W6SiAs (Pm-3)

W6SiAs was derived from V6SiAs (Pm-3; itself a constructed crystal) by replacing V by W.

Structure relaxed by r2SCAN in our DFT code. Relaxed separately: the hybrid HSE06 (our DFT code) and PBEsol (our DFT code).

Computing times, on virtual CPUs of a shared Intel Xeon server
Method | k-points | One run
r2SCAN (our DFT code) | 8×8×8 | 70 s on 1 CPU
PBEsol (our DFT code) | 8×8×8 | 35 s on 1 CPU
LAK (VASP) | 8×8×8 | not given
r2SCAN-L (VASP) | 8×8×8 | not given
HSEsol (our DFT code) | 7×7×7 | 53 s on 6 CPUs
HSE06 (our DFT code) | 7×7×7 | 52 s on 6 CPUs
One run is the wall time to compute the 8-atom cell from scratch, at fixed geometry with those k-points, plus any analysis of its bands, orbitals and charges, which differs between methods.

The resistivity is only the part that phonons cause in a perfect, ordered crystal, by the Boltzmann equation with harmonic phonons and no thermal expansion. In tests, half of 74 compounds measured 1.1 to 2 times r2SCAN's value, or 1.2 to 2.1 times PBEsol's, in part from their defects. A quarter measured more, carbides often several times as much, and a few about a third less than was computed. Spin-orbit coupling is left out, and can matter with W: in tests with Ta, W, Re, Ir and Pt, leaving it out put the resistivity 4 to 36% low. HSE06 tends to make a metal's bands too wide and its moments too large, so a GGA is often nearer to measurement.

Property | Method and value
Formation energy (eV/atom) | r2SCAN gives 0.180, HSE06 gives 0.181, PBEsol gives 0.115
Volume per atom (Å³) | r2SCAN gives 15.09, HSE06 gives 14.97, PBEsol gives 14.95
Resistivity from phonons at 300 K (mean over directions), in μΩ cm | r2SCAN gives 23.7, PBEsol gives 24.5
Bulk modulus (GPa) | PBEsol gives 283

It has no band gap in r2SCAN, and the states at the Fermi level are mainly W d. It has none in HSEsol or HSE06 either.

At 0 K, r2SCAN finds no imaginary vibration in a supercell of 216 atoms. In r2SCAN it is unstable against its elements.

{"space_group": "Pm-3 (No. 200)", "abc_angstrom": [4.942, 4.942, 4.942], "angles": [90, 90, 90], "sites": [["Si", "1a", 0, 0, 0], ["W", "6f", 0, 0.5, 0.248], ["As", "1b", 0.5, 0.5, 0.5]]}